Relaxed structures from a DFT study of an adlayer of CHC on Ir(211)

They can include metastable forms and reference structures, such as a clean host or a free molecule. Learned potentials proposed many of the starting structures, and made any amorphous part.

A slab (C20H10Ir72), relaxed in rev-vdW-DF2 with the first 36 atoms held:
102
Lattice="10.5678 0 0 -2.1136 10.3543 0 0 0 27.5" pbc="T T F"
Ir 9.511 0.863 6
Ir 7.397 2.589 6
Ir 5.284 4.314 6
Ir 3.17 6.04 6
Ir 1.057 7.766 6
Ir -1.057 9.492 6
Ir 3.523 0 6.788
Ir 1.409 1.726 6.788
Ir -0.705 3.451 6.788
Ir 7.75 5.177 6.788
Ir 5.636 6.903 6.788
Ir 3.523 8.629 6.788
Ir 5.988 0.863 7.575
Ir 3.875 2.589 7.575
Ir 1.761 4.314 7.575
Ir -0.352 6.04 7.575
Ir 8.102 7.766 7.575
Ir 5.988 9.492 7.575
Ir 0 0 8.363
Ir 8.454 1.726 8.363
Ir 6.341 3.451 8.363
Ir 4.227 5.177 8.363
Ir 2.114 6.903 8.363
Ir 0 8.629 8.363
Ir 2.466 0.863 9.151
Ir 0.352 2.589 9.151
Ir 8.806 4.314 9.151
Ir 6.693 6.04 9.151
Ir 4.579 7.766 9.151
Ir 2.466 9.492 9.151
Ir 7.045 0 9.938
Ir 4.932 1.726 9.938
Ir 2.818 3.451 9.938
Ir 0.705 5.177 9.938
Ir -1.409 6.903 9.938
Ir 7.045 8.629 9.938
Ir 9.516 0.86 10.664
Ir 7.39 2.584 10.661
Ir 5.274 4.309 10.674
Ir 3.166 6.052 10.676
Ir 1.061 7.766 10.651
Ir -1.048 9.493 10.672
Ir 1.419 1.735 11.499
Ir -0.705 3.46 11.511
Ir 7.752 5.183 11.504
Ir 5.65 6.914 11.486
Ir 3.525 8.634 11.524
Ir 1.412 10.352 11.507
Ir 5.986 0.858 12.266
Ir 3.863 2.581 12.264
Ir 1.754 4.316 12.295
Ir -0.334 6.057 12.252
Ir 8.108 7.755 12.293
Ir 5.984 9.478 12.273
Ir 2.103 6.911 13.04
Ir 0.002 8.606 13.033
Ir 8.425 1.688 13.063
Ir 6.312 3.42 13.07
Ir 4.196 5.136 13.12
Ir 8.439 10.326 13.102
Ir 2.493 9.441 13.908
Ir 0.311 2.565 13.97
Ir 8.749 4.246 14.016
Ir 6.665 5.99 13.994
Ir 4.538 7.764 13.985
Ir 2.453 0.862 14.122
C 9.661 1.081 14.569
C 7.544 2.75 14.57
C 5.453 4.498 14.597
C 3.27 6.339 14.579
C -0.83 9.631 14.555
Ir 0.723 5.25 14.656
Ir -1.358 6.934 14.661
Ir 4.988 1.825 14.848
Ir 7.114 0.043 14.912
Ir 7.181 8.737 14.937
Ir 2.889 3.648 14.98
C 5.838 7.191 15.421
C 3.89 0.337 15.546
C 1.568 2.085 15.512
C 9.053 0.313 15.624
C 6.906 1.993 15.615
C 9.385 5.03 15.643
C 2.563 5.607 15.584
C -1.407 8.801 15.571
C 4.831 3.732 15.66
C 1.936 9.366 15.793
C -0.449 5.917 16.339
C 6.434 7.7 16.512
C 1.961 2.761 16.585
H 2.594 5.91 16.64
H 1.791 8.627 16.578
H -1.135 8.913 16.629
H 9.211 0.545 16.686
H 7.068 2.222 16.678
H 5.07 3.923 16.716
C 4.572 9.73 16.684
H -0.233 6.177 17.373
H 6.668 7.47 17.547
H 1.76 2.928 17.639
C 4.426 9.269 17.818
H 4.236 8.921 18.812

A slab (C22H11Ir72), relaxed in rev-vdW-DF2 with the first 36 atoms held:
105
Lattice="10.5678 0 0 -2.1136 10.3543 0 0 0 27.5" pbc="T T F"
Ir 9.511 0.863 6
Ir 7.397 2.589 6
Ir 5.284 4.314 6
Ir 3.17 6.04 6
Ir 1.057 7.766 6
Ir -1.057 9.492 6
Ir 3.523 0 6.788
Ir 1.409 1.726 6.788
Ir -0.705 3.451 6.788
Ir 7.75 5.177 6.788
Ir 5.636 6.903 6.788
Ir 3.523 8.629 6.788
Ir 5.988 0.863 7.575
Ir 3.875 2.589 7.575
Ir 1.761 4.314 7.575
Ir -0.352 6.04 7.575
Ir 8.102 7.766 7.575
Ir 5.988 9.492 7.575
Ir 0 0 8.363
Ir 8.454 1.726 8.363
Ir 6.341 3.451 8.363
Ir 4.227 5.177 8.363
Ir 2.114 6.903 8.363
Ir 0 8.629 8.363
Ir 2.466 0.863 9.151
Ir 0.352 2.589 9.151
Ir 8.806 4.314 9.151
Ir 6.693 6.04 9.151
Ir 4.579 7.766 9.151
Ir 2.466 9.492 9.151
Ir 7.045 0 9.938
Ir 4.932 1.726 9.938
Ir 2.818 3.451 9.938
Ir 0.705 5.177 9.938
Ir -1.409 6.903 9.938
Ir 7.045 8.629 9.938
Ir 9.523 0.862 10.666
Ir 7.395 2.586 10.659
Ir 5.274 4.302 10.676
Ir 3.17 6.042 10.664
Ir 1.054 7.764 10.661
Ir -1.055 9.5 10.675
Ir 3.519 0.002 11.518
Ir 1.426 1.733 11.517
Ir -0.688 3.46 11.51
Ir 7.77 5.19 11.492
Ir 5.649 6.919 11.481
Ir 3.515 8.654 11.498
Ir 5.991 0.88 12.261
Ir 3.887 2.575 12.272
Ir 1.754 4.303 12.277
Ir -0.356 6.027 12.253
Ir 8.098 7.742 12.27
Ir 5.968 9.493 12.268
Ir 6.404 3.501 13.047
Ir 2.118 6.873 13.04
Ir 8.476 1.729 13.055
Ir 4.204 5.121 13.103
Ir -0.047 8.595 13.095
Ir 8.434 10.297 13.112
Ir 4.578 7.711 13.908
Ir 0.378 2.516 13.971
Ir 6.678 6.021 14.049
Ir 2.488 9.398 14.032
Ir 8.8 4.282 14.121
Ir 2.492 0.751 14.303
C 1.198 7.906 14.534
C 9.647 1.064 14.576
C 7.565 2.76 14.578
C 5.47 4.5 14.589
C 3.323 6.266 14.57
C -0.916 9.638 14.645
Ir 7.06 0.046 14.746
Ir 5.015 1.843 14.726
Ir 0.755 5.205 14.75
Ir -1.421 7.006 14.852
Ir 7.067 8.749 14.917
Ir 2.904 3.601 14.961
C 5.823 7.229 15.407
C 8.966 0.308 15.605
C 4.08 0.391 15.603
C 1.609 2.044 15.591
C 6.906 1.955 15.577
C 4.846 3.705 15.627
C 2.654 5.522 15.613
C 0.548 7.128 15.555
C -1.59 8.883 15.677
C 9.045 5.416 15.915
C -0.671 4.358 16.053
C 2.584 9.661 16.308
C 4.049 9.502 16.361
C 2.039 2.736 16.634
H 0.728 7.269 16.629
H 9.071 0.542 16.675
H 7.053 2.127 16.654
H 5.095 3.853 16.687
H 2.758 5.798 16.672
C 5.875 7.827 16.702
H -1.394 9.07 16.742
H -0.623 3.537 16.768
H 1.963 8.964 16.885
C 4.698 8.586 17.151
H 6.525 7.361 17.454
H 1.943 2.926 17.697
H 4.233 8.241 18.086

A slab (C22H11Ir72), relaxed in rev-vdW-DF2 with the first 36 atoms held:
105
Lattice="10.5678 0 0 -2.1136 10.3543 0 0 0 27.5" pbc="T T F"
Ir 9.511 0.863 6
Ir 7.397 2.589 6
Ir 5.284 4.314 6
Ir 3.17 6.04 6
Ir 1.057 7.766 6
Ir -1.057 9.492 6
Ir 3.523 0 6.788
Ir 1.409 1.726 6.788
Ir -0.705 3.451 6.788
Ir 7.75 5.177 6.788
Ir 5.636 6.903 6.788
Ir 3.523 8.629 6.788
Ir 5.988 0.863 7.575
Ir 3.875 2.589 7.575
Ir 1.761 4.314 7.575
Ir -0.352 6.04 7.575
Ir 8.102 7.766 7.575
Ir 5.988 9.492 7.575
Ir 0 0 8.363
Ir 8.454 1.726 8.363
Ir 6.341 3.451 8.363
Ir 4.227 5.177 8.363
Ir 2.114 6.903 8.363
Ir 0 8.629 8.363
Ir 2.466 0.863 9.151
Ir 0.352 2.589 9.151
Ir 8.806 4.314 9.151
Ir 6.693 6.04 9.151
Ir 4.579 7.766 9.151
Ir 2.466 9.492 9.151
Ir 7.045 0 9.938
Ir 4.932 1.726 9.938
Ir 2.818 3.451 9.938
Ir 0.705 5.177 9.938
Ir -1.409 6.903 9.938
Ir 7.045 8.629 9.938
Ir 9.517 0.86 10.666
Ir 7.391 2.581 10.661
Ir 5.28 4.311 10.671
Ir 3.177 6.046 10.661
Ir 1.06 7.77 10.657
Ir -1.056 9.498 10.67
Ir 3.52 0.007 11.499
Ir 1.428 1.738 11.507
Ir -0.699 3.457 11.503
Ir 7.763 5.188 11.506
Ir 5.654 6.921 11.493
Ir 3.526 8.649 11.534
Ir -0.353 6.03 12.244
Ir 5.981 0.855 12.298
Ir 3.89 2.577 12.263
Ir 1.754 4.311 12.267
Ir 8.104 7.753 12.263
Ir 5.969 9.489 12.278
Ir 2.123 6.879 13.034
Ir 8.44 1.71 13.065
Ir 6.364 3.458 13.056
Ir 4.19 5.13 13.092
Ir -0.014 8.611 13.08
Ir 8.427 10.307 13.09
Ir 0.336 2.555 13.935
Ir 6.673 6.013 13.972
Ir 4.547 7.741 13.996
Ir 2.456 0.855 14.126
Ir 8.792 4.297 14.105
Ir 2.495 9.396 14.158
C 1.193 7.878 14.53
C 9.666 1.09 14.556
C 7.568 2.782 14.578
C 5.463 4.514 14.567
C 3.307 6.265 14.572
C -0.884 9.68 14.582
Ir 0.76 5.19 14.732
Ir 5.012 1.87 14.789
Ir -1.411 7.017 14.817
Ir 7.103 0.07 14.92
Ir 2.912 3.605 14.944
Ir 7.131 8.763 14.927
C 5.823 7.191 15.444
C 1.571 2.082 15.522
C 0.538 7.097 15.543
C 9.047 0.341 15.617
C 3.901 0.506 15.641
C 6.914 2.015 15.607
C 4.846 3.749 15.629
C 2.642 5.513 15.611
C -1.509 8.914 15.635
C 9.032 5.419 15.879
C -0.669 4.37 16.032
C 2.004 9.642 16.125
C 6.409 7.709 16.526
C 2.04 2.672 16.603
H 0.71 7.225 16.62
H 9.216 0.566 16.679
H 7.048 2.243 16.675
H -0.628 3.55 16.748
H 5.08 3.931 16.688
H 2.743 5.787 16.671
H -1.295 9.095 16.697
C 4.579 9.805 16.714
H 1.773 8.984 16.951
H 6.67 7.508 17.56
H 2.001 2.779 17.681
C 4.441 9.411 17.874
H 4.261 9.084 18.878

A slab (C22H11Ir72), relaxed in rev-vdW-DF2 with the first 36 atoms held:
105
Lattice="10.5678 0 0 -2.1136 10.3543 0 0 0 27.5" pbc="T T F"
Ir 9.511 0.863 6
Ir 7.397 2.589 6
Ir 5.284 4.314 6
Ir 3.17 6.04 6
Ir 1.057 7.766 6
Ir -1.057 9.492 6
Ir 3.523 0 6.788
Ir 1.409 1.726 6.788
Ir -0.705 3.451 6.788
Ir 7.75 5.177 6.788
Ir 5.636 6.903 6.788
Ir 3.523 8.629 6.788
Ir 5.988 0.863 7.575
Ir 3.875 2.589 7.575
Ir 1.761 4.314 7.575
Ir -0.352 6.04 7.575
Ir 8.102 7.766 7.575
Ir 5.988 9.492 7.575
Ir 0 0 8.363
Ir 8.454 1.726 8.363
Ir 6.341 3.451 8.363
Ir 4.227 5.177 8.363
Ir 2.114 6.903 8.363
Ir 0 8.629 8.363
Ir 2.466 0.863 9.151
Ir 0.352 2.589 9.151
Ir 8.806 4.314 9.151
Ir 6.693 6.04 9.151
Ir 4.579 7.766 9.151
Ir 2.466 9.492 9.151
Ir 7.045 0 9.938
Ir 4.932 1.726 9.938
Ir 2.818 3.451 9.938
Ir 0.705 5.177 9.938
Ir -1.409 6.903 9.938
Ir 7.045 8.629 9.938
Ir 9.517 0.865 10.667
Ir 7.394 2.585 10.663
Ir 5.28 4.307 10.675
Ir 3.177 6.049 10.672
Ir 1.066 7.771 10.663
Ir -1.054 9.499 10.664
Ir 1.43 1.729 11.498
Ir -0.698 3.458 11.479
Ir 7.756 5.189 11.506
Ir 5.652 6.922 11.493
Ir 3.534 8.65 11.538
Ir 1.409 10.353 11.495
Ir 1.762 4.303 12.242
Ir 5.971 0.854 12.306
Ir 3.879 2.571 12.277
Ir -0.366 6.029 12.257
Ir 8.105 7.759 12.258
Ir 5.977 9.497 12.277
Ir 8.421 1.715 13.071
Ir 6.348 3.448 13.07
Ir 4.211 5.133 13.096
Ir 2.097 6.86 13.062
Ir -0.001 8.624 13.079
Ir 8.441 10.313 13.078
Ir 0.325 2.58 13.975
Ir 6.72 5.989 14.009
Ir 4.584 7.761 13.992
Ir 8.805 4.316 14.078
Ir 2.517 9.429 14.12
Ir 2.446 0.907 14.216
C 9.667 1.065 14.535
C 1.21 7.917 14.539
C 7.578 2.808 14.59
C 5.479 4.511 14.59
C 3.357 6.309 14.568
C -0.878 9.698 14.58
Ir -1.367 6.951 14.693
Ir 5.033 1.86 14.851
Ir 2.916 3.647 14.937
Ir 0.821 5.286 14.876
Ir 7.159 8.736 14.906
Ir 7.117 0.072 14.951
C -0.427 3.771 15.443
C 5.844 7.182 15.438
C 1.598 2.173 15.468
C 9.073 0.317 15.607
C 6.944 2.033 15.623
C 2.733 5.568 15.624
C 0.513 7.17 15.568
C -1.484 8.856 15.578
C 3.862 0.47 15.652
C 4.846 3.75 15.654
C 2.107 9.629 16.112
C 6.499 7.663 16.503
C 0.371 3.897 16.62
H 0.59 7.428 16.635
H -1.241 8.972 16.645
H 9.269 0.538 16.665
H 7.094 2.266 16.687
C 1.529 2.954 16.651
H 5.075 3.961 16.709
H 2.889 5.811 16.683
C 4.657 9.827 16.77
H 2.069 8.967 16.967
H 0.027 4.393 17.532
H 6.758 7.447 17.535
H 2.044 2.707 17.583
C 4.582 9.459 17.943
H 4.45 9.16 18.963

A slab (C22H11Ir72), relaxed in rev-vdW-DF2 with the first 36 atoms held:
105
Lattice="10.5678 0 0 -2.1136 10.3543 0 0 0 27.5" pbc="T T F"
Ir 9.511 0.863 6
Ir 7.397 2.589 6
Ir 5.284 4.314 6
Ir 3.17 6.04 6
Ir 1.057 7.766 6
Ir -1.057 9.492 6
Ir 3.523 0 6.788
Ir 1.409 1.726 6.788
Ir -0.705 3.451 6.788
Ir 7.75 5.177 6.788
Ir 5.636 6.903 6.788
Ir 3.523 8.629 6.788
Ir 5.988 0.863 7.575
Ir 3.875 2.589 7.575
Ir 1.761 4.314 7.575
Ir -0.352 6.04 7.575
Ir 8.102 7.766 7.575
Ir 5.988 9.492 7.575
Ir 0 0 8.363
Ir 8.454 1.726 8.363
Ir 6.341 3.451 8.363
Ir 4.227 5.177 8.363
Ir 2.114 6.903 8.363
Ir 0 8.629 8.363
Ir 2.466 0.863 9.151
Ir 0.352 2.589 9.151
Ir 8.806 4.314 9.151
Ir 6.693 6.04 9.151
Ir 4.579 7.766 9.151
Ir 2.466 9.492 9.151
Ir 7.045 0 9.938
Ir 4.932 1.726 9.938
Ir 2.818 3.451 9.938
Ir 0.705 5.177 9.938
Ir -1.409 6.903 9.938
Ir 7.045 8.629 9.938
Ir 9.524 0.865 10.666
Ir 7.396 2.585 10.657
Ir 5.272 4.298 10.673
Ir 3.171 6.046 10.66
Ir 1.053 7.768 10.664
Ir -1.056 9.501 10.678
Ir 3.516 0.002 11.524
Ir 1.423 1.728 11.516
Ir -0.693 3.463 11.514
Ir 7.767 5.196 11.482
Ir 5.651 6.922 11.477
Ir 3.508 8.65 11.502
Ir 5.99 0.881 12.261
Ir 3.878 2.575 12.28
Ir 1.761 4.294 12.257
Ir -0.357 6.017 12.263
Ir 8.101 7.747 12.283
Ir 5.971 9.502 12.267
Ir 8.476 1.737 13.049
Ir 6.394 3.503 13.041
Ir 2.092 6.86 13.05
Ir 4.214 5.129 13.088
Ir -0.057 8.593 13.109
Ir 8.44 10.305 13.117
Ir 4.586 7.729 13.899
Ir 0.352 2.546 13.99
Ir 6.687 6.037 14.019
Ir 2.483 9.416 14.034
Ir 8.8 4.294 14.105
Ir 2.474 0.763 14.368
C 1.205 7.932 14.538
C 9.645 1.071 14.58
C 7.577 2.761 14.565
C 5.482 4.513 14.58
C 3.358 6.29 14.552
Ir 7.06 0.052 14.743
Ir 5.027 1.846 14.738
Ir 0.773 5.227 14.687
C -0.919 9.631 14.66
Ir 2.913 3.621 14.943
Ir -1.37 6.957 14.923
Ir 7.077 8.738 14.914
C 5.832 7.228 15.393
C 8.971 0.3 15.603
C 4.078 0.401 15.623
C 6.92 1.968 15.573
C 1.584 2.073 15.583
C 4.856 3.719 15.617
C 2.666 5.546 15.569
C 0.576 7.118 15.551
C -1.584 8.861 15.684
C 8.787 5.041 15.904
C 2.59 9.669 16.317
C 4.053 9.501 16.356
H 7.081 2.148 16.646
C 1.863 2.936 16.561
H 2.722 5.838 16.628
H 0.808 7.223 16.621
H 9.074 0.534 16.672
H 5.096 3.88 16.678
C 5.873 7.818 16.692
H -1.413 9.083 16.747
C 8.793 5.902 16.841
H 1.972 8.971 16.897
C 4.698 8.576 17.14
H 6.513 7.343 17.446
H 1.556 3.261 17.551
H 8.772 6.207 17.874
H 4.234 8.235 18.077

A slab (C24H12Ir72), relaxed in rev-vdW-DF2 with the first 36 atoms held:
108
Lattice="10.5678 0 0 -2.1136 10.3543 0 0 0 27.5" pbc="T T F"
Ir 9.511 0.863 6
Ir 7.397 2.589 6
Ir 5.284 4.314 6
Ir 3.17 6.04 6
Ir 1.057 7.766 6
Ir -1.057 9.492 6
Ir 3.523 0 6.788
Ir 1.409 1.726 6.788
Ir -0.705 3.451 6.788
Ir 7.75 5.177 6.788
Ir 5.636 6.903 6.788
Ir 3.523 8.629 6.788
Ir 5.988 0.863 7.575
Ir 3.875 2.589 7.575
Ir 1.761 4.314 7.575
Ir -0.352 6.04 7.575
Ir 8.102 7.766 7.575
Ir 5.988 9.492 7.575
Ir 0 0 8.363
Ir 8.454 1.726 8.363
Ir 6.341 3.451 8.363
Ir 4.227 5.177 8.363
Ir 2.114 6.903 8.363
Ir 0 8.629 8.363
Ir 2.466 0.863 9.151
Ir 0.352 2.589 9.151
Ir 8.806 4.314 9.151
Ir 6.693 6.04 9.151
Ir 4.579 7.766 9.151
Ir 2.466 9.492 9.151
Ir 7.045 0 9.938
Ir 4.932 1.726 9.938
Ir 2.818 3.451 9.938
Ir 0.705 5.177 9.938
Ir -1.409 6.903 9.938
Ir 7.045 8.629 9.938
Ir 9.52 0.862 10.685
Ir 7.398 2.588 10.653
Ir 5.3 4.311 10.665
Ir 3.161 6.042 10.656
Ir 1.052 7.779 10.674
Ir -1.057 9.505 10.654
Ir 3.518 0.003 11.499
Ir -0.7 3.455 11.495
Ir 7.779 5.183 11.496
Ir 5.644 6.914 11.478
Ir 3.51 8.65 11.514
Ir 1.417 1.729 11.557
Ir 5.984 0.855 12.256
Ir 3.862 2.577 12.278
Ir 1.761 4.294 12.28
Ir -0.356 6.012 12.267
Ir 8.106 7.741 12.259
Ir 5.952 9.481 12.272
Ir 6.345 3.479 13.002
Ir 2.118 6.886 13.044
Ir 8.448 10.311 13.047
Ir 8.418 1.753 13.07
Ir 4.193 5.168 13.07
Ir -0.051 8.616 13.076
Ir 6.648 6.043 13.961
Ir 2.4 0.854 14.142
Ir 0.39 2.542 14.056
Ir 8.694 4.375 14.074
Ir 4.551 7.786 14.062
Ir 2.479 9.42 14.117
C 9.659 1.047 14.498
C 5.467 4.536 14.539
C 1.184 7.933 14.508
C 3.346 6.273 14.575
Ir 5.011 1.858 14.67
C 7.075 2.206 14.736
Ir 7.086 0.101 14.828
Ir 0.789 5.285 14.806
Ir 7.089 8.717 14.761
C -1.409 9.107 14.788
Ir -1.387 6.972 14.924
Ir 2.888 3.541 14.966
C 7.726 3.243 15.416
C 5.865 7.174 15.427
C 9.031 0.272 15.539
C 3.849 0.54 15.547
C -0.508 3.937 15.481
C -0.702 10.106 15.459
C 4.868 3.723 15.562
C 2.693 5.496 15.597
C 0.573 7.172 15.569
C -0.096 2.819 16.06
C 2.084 9.724 16.1
H 7.726 3.387 16.504
H -0.664 10.247 16.549
H 9.196 0.451 16.608
H 5.107 3.841 16.628
C 8.39 6.707 16.551
H 0.771 7.361 16.631
H 2.795 5.75 16.662
C 6.252 7.525 16.727
C 4.479 10.257 16.713
C 2.582 2.967 16.814
H 0.098 2.286 16.981
H 1.921 9.085 16.958
H 5.605 8.188 17.315
C 7.383 6.86 17.402
C 4.221 10.212 17.916
C 2.493 2.641 17.994
H 7.374 6.606 18.463
H 2.406 2.355 19.022
H 3.952 10.195 18.953

A slab (C24H12Ir72), relaxed in rev-vdW-DF2 with the first 36 atoms held:
108
Lattice="10.5678 0 0 -2.1136 10.3543 0 0 0 27.5" pbc="T T F"
Ir 9.511 0.863 6
Ir 7.397 2.589 6
Ir 5.284 4.314 6
Ir 3.17 6.04 6
Ir 1.057 7.766 6
Ir -1.057 9.492 6
Ir 3.523 0 6.788
Ir 1.409 1.726 6.788
Ir -0.705 3.451 6.788
Ir 7.75 5.177 6.788
Ir 5.636 6.903 6.788
Ir 3.523 8.629 6.788
Ir 5.988 0.863 7.575
Ir 3.875 2.589 7.575
Ir 1.761 4.314 7.575
Ir -0.352 6.04 7.575
Ir 8.102 7.766 7.575
Ir 5.988 9.492 7.575
Ir 0 0 8.363
Ir 8.454 1.726 8.363
Ir 6.341 3.451 8.363
Ir 4.227 5.177 8.363
Ir 2.114 6.903 8.363
Ir 0 8.629 8.363
Ir 2.466 0.863 9.151
Ir 0.352 2.589 9.151
Ir 8.806 4.314 9.151
Ir 6.693 6.04 9.151
Ir 4.579 7.766 9.151
Ir 2.466 9.492 9.151
Ir 7.045 0 9.938
Ir 4.932 1.726 9.938
Ir 2.818 3.451 9.938
Ir 0.705 5.177 9.938
Ir -1.409 6.903 9.938
Ir 7.045 8.629 9.938
Ir 7.408 2.598 10.648
Ir 9.514 0.868 10.68
Ir 5.3 4.306 10.669
Ir 3.162 6.034 10.665
Ir 1.053 7.775 10.673
Ir -1.065 9.5 10.651
Ir 3.52 0.006 11.486
Ir 1.41 1.737 11.538
Ir -0.697 3.46 11.5
Ir 7.759 5.189 11.537
Ir 5.64 6.906 11.482
Ir 3.542 8.636 11.492
Ir 5.989 0.855 12.238
Ir 5.972 9.479 12.25
Ir 3.84 2.57 12.284
Ir 1.758 4.298 12.286
Ir -0.358 6.019 12.288
Ir 8.109 7.748 12.26
Ir 6.345 3.445 13.009
Ir 2.112 6.92 13.049
Ir -2.095 10.332 13.037
Ir 8.387 1.72 13.092
Ir 4.204 5.178 13.083
Ir -0.03 8.629 13.061
Ir 4.495 7.839 14.037
Ir 2.419 9.515 13.956
Ir 0.397 2.527 14.07
Ir 8.738 4.336 14.08
Ir 6.7 5.959 14.077
Ir 2.399 0.81 14.272
C 9.651 1.035 14.492
C 5.418 4.439 14.517
C 1.233 8.006 14.544
Ir 4.982 1.764 14.634
C 3.344 6.274 14.564
Ir 7.07 8.707 14.687
C 7.076 2.164 14.762
Ir 0.803 5.314 14.811
Ir -1.366 7.002 14.825
C -1.459 9.097 14.763
Ir 7.067 0.057 14.998
Ir 2.873 3.527 14.996
C 7.739 3.211 15.413
C 9.063 0.23 15.541
C 3.891 0.31 15.546
C -0.466 3.966 15.512
C 5.784 7.381 15.518
C -0.721 10.034 15.503
C 4.846 3.632 15.56
C 2.705 5.507 15.6
C 0.579 7.225 15.562
C -0.098 2.81 16.057
C 6.215 6.257 16.066
H 7.708 3.418 16.491
H 9.304 0.362 16.602
H 5.114 3.722 16.621
H 0.736 7.418 16.633
H -0.628 9.999 16.599
C 4.173 10.034 16.567
H 2.806 5.772 16.662
C 8.781 6.639 16.708
C 4.022 0.051 16.93
C 2.538 3.059 16.864
H 0.059 2.259 16.975
H 6.194 5.636 16.951
C 3.139 9.96 17.453
H 3.205 0.296 17.618
C 8.606 6.429 17.905
C 2.42 2.857 18.069
H 3.271 9.691 18.503
H 8.429 6.254 18.947
H 2.283 2.7 19.12

A slab (C24H12Ir72), relaxed in rev-vdW-DF2 with the first 36 atoms held:
108
Lattice="10.5678 0 0 -2.1136 10.3543 0 0 0 27.5" pbc="T T F"
Ir 9.511 0.863 6
Ir 7.397 2.589 6
Ir 5.284 4.314 6
Ir 3.17 6.04 6
Ir 1.057 7.766 6
Ir -1.057 9.492 6
Ir 3.523 0 6.788
Ir 1.409 1.726 6.788
Ir -0.705 3.451 6.788
Ir 7.75 5.177 6.788
Ir 5.636 6.903 6.788
Ir 3.523 8.629 6.788
Ir 5.988 0.863 7.575
Ir 3.875 2.589 7.575
Ir 1.761 4.314 7.575
Ir -0.352 6.04 7.575
Ir 8.102 7.766 7.575
Ir 5.988 9.492 7.575
Ir 0 0 8.363
Ir 8.454 1.726 8.363
Ir 6.341 3.451 8.363
Ir 4.227 5.177 8.363
Ir 2.114 6.903 8.363
Ir 0 8.629 8.363
Ir 2.466 0.863 9.151
Ir 0.352 2.589 9.151
Ir 8.806 4.314 9.151
Ir 6.693 6.04 9.151
Ir 4.579 7.766 9.151
Ir 2.466 9.492 9.151
Ir 7.045 0 9.938
Ir 4.932 1.726 9.938
Ir 2.818 3.451 9.938
Ir 0.705 5.177 9.938
Ir -1.409 6.903 9.938
Ir 7.045 8.629 9.938
Ir 7.401 2.598 10.647
Ir 9.506 0.856 10.704
Ir 5.285 4.322 10.685
Ir 3.168 6.056 10.661
Ir 1.058 7.758 10.686
Ir -1.065 9.493 10.657
Ir 1.42 1.754 11.476
Ir -0.706 3.457 11.488
Ir 7.763 5.197 11.525
Ir 5.635 6.899 11.496
Ir 3.54 8.614 11.527
Ir 1.408 10.35 11.485
Ir 5.987 0.841 12.236
Ir 8.105 7.776 12.228
Ir 3.861 2.574 12.259
Ir 1.75 4.315 12.272
Ir -0.388 6.021 12.286
Ir 5.973 9.454 12.266
Ir 6.395 3.434 13.03
Ir 0.096 0.051 13.099
Ir 8.386 1.685 13.088
Ir 4.201 5.192 13.09
Ir 2.118 6.884 13.072
Ir -0.07 8.579 13.104
Ir 0.333 2.579 13.84
Ir 2.481 0.859 14.03
Ir 6.773 5.95 14.018
Ir 2.417 9.416 13.95
Ir 4.472 7.705 14.332
Ir 8.787 4.204 14.353
C 9.649 1.116 14.547
C 5.46 4.476 14.503
Ir 4.959 1.745 14.627
C 1.132 7.934 14.579
Ir 7.053 8.731 14.594
C 7.019 2.146 14.743
Ir 0.766 5.199 14.727
Ir 2.852 3.48 14.793
C 2.766 5.613 14.796
C -1.35 8.926 14.76
Ir 7.038 0.043 15.037
C -0.963 10.229 15.137
C 9.047 0.24 15.544
C 3.798 0.331 15.461
C 7.746 3.063 15.517
C 4.806 3.655 15.502
C 3.549 6.51 15.544
C 6.075 7.332 15.524
Ir 8.957 7.107 15.729
C 0.588 7.158 15.654
C -1.07 5.252 16.05
H 0.81 0.34 16.072
C -0.364 4.118 16.093
C 6.919 6.396 16.109
H 9.306 0.304 16.61
C 2.398 2.951 16.627
H 7.789 3.056 16.616
H 4.98 3.773 16.581
H 3.755 6.376 16.616
C 4.057 10.094 16.573
H 1.033 7.216 16.656
H -0.117 3.29 16.751
C 1.723 10.239 16.809
H 6.693 5.641 16.867
C -1.499 8.012 17.439
C 2.966 9.943 17.392
H 0.799 10.069 17.378
C 2.167 2.601 17.78
H 3.054 9.557 18.41
C -1.416 8.634 18.49
H 1.967 2.321 18.795
H -1.38 9.116 19.445
